Relaxed point defects in Ni2GaGe (P21)

Each is one defect in a periodic cell, named by the atoms that it adds and removes. Nearby atoms may have rearranged, and its site needn't be the most stable one. Unless it was free, the lattice is the bulk crystal's, which may come from another functional.

One interstitial C atom (CGa16Ge16Ni32), relaxed in r2SCAN with the lattice free:
65
Lattice="-9.2247 0.0151 -0.1252 4.5225 -0.0635 -9.3594 -4.5964 -9.2434 -0.1189" pbc="T T T"
Ge -6.308 -8.555 -9.103
Ge -6.248 -3.975 -9.086
Ni -5.384 -6.333 -9.01
Ni -0.737 -6.31 -8.959
Ge -1.627 -3.946 -9.02
Ni -5.378 -1.706 -9.008
Ni -0.731 -1.694 -8.984
Ge -1.56 -8.566 -8.845
Ni -7.628 -5.333 -7.777
Ga -8.588 -7.688 -7.655
Ni -3.036 -0.75 -7.714
Ni -2.986 -5.338 -7.645
Ga -4.009 -3.134 -7.6
Ga -3.976 -7.705 -7.548
Ga 0.613 -3.104 -7.481
Ni 1.606 -0.735 -7.509
Ga -5.384 -5.401 -6.75
Ni -6.376 -7.615 -6.736
Ga -0.755 -5.405 -6.677
Ga -5.382 -0.806 -6.692
Ga -0.768 -0.79 -6.704
Ni -1.733 -3.078 -6.637
Ni -6.369 -3.05 -6.637
Ni -1.721 -7.654 -6.531
Ni -8.644 -8.58 -5.418
Ge -3.168 -1.709 -5.44
Ni -3.965 -8.659 -5.304
Ge -7.716 -6.242 -5.326
Ni -4.01 -4.06 -5.305
Ni -8.609 -4.013 -5.329
Ge -3.107 -6.269 -5.229
Ge 1.524 -1.658 -5.135
Ge -6.207 -8.594 -4.588
Ge -10.818 -8.562 -4.422
Ni -9.947 -6.293 -4.388
Ni -5.344 -6.36 -4.315
Ge -6.218 -3.956 -4.346
Ge -1.623 -3.919 -4.314
Ni -5.351 -1.723 -4.308
Ni -0.692 -1.711 -4.241
Ni -3.068 -0.783 -3.379
Ga -8.527 -7.699 -2.981
Ni -7.569 -5.378 -3.032
Ni -2.958 -5.346 -2.969
Ni -7.605 -0.691 -2.989
Ga -3.997 -7.72 -2.864
Ga -8.549 -3.085 -2.925
Ga -3.92 -3.076 -2.877
Ga -9.929 -5.394 -2.104
Ni -10.925 -7.637 -2.049
Ga -5.33 -5.379 -2.037
Ga -0.787 -0.78 -1.977
Ga -5.32 -0.743 -2.018
Ni -1.674 -3.062 -1.858
Ni -6.31 -2.99 -1.935
Ni -6.35 -7.655 -1.688
C -2.846 -0.043 -1.687
Ni -13.185 -8.615 -0.726
Ni -8.653 -8.426 -0.584
Ge -3.062 -6.22 -0.574
Ni -8.57 -3.968 -0.649
Ni -3.928 -3.934 -0.61
Ge -7.683 -1.603 -0.609
Ge -7.673 -6.135 -0.536
Ge -2.986 -1.586 -0.368
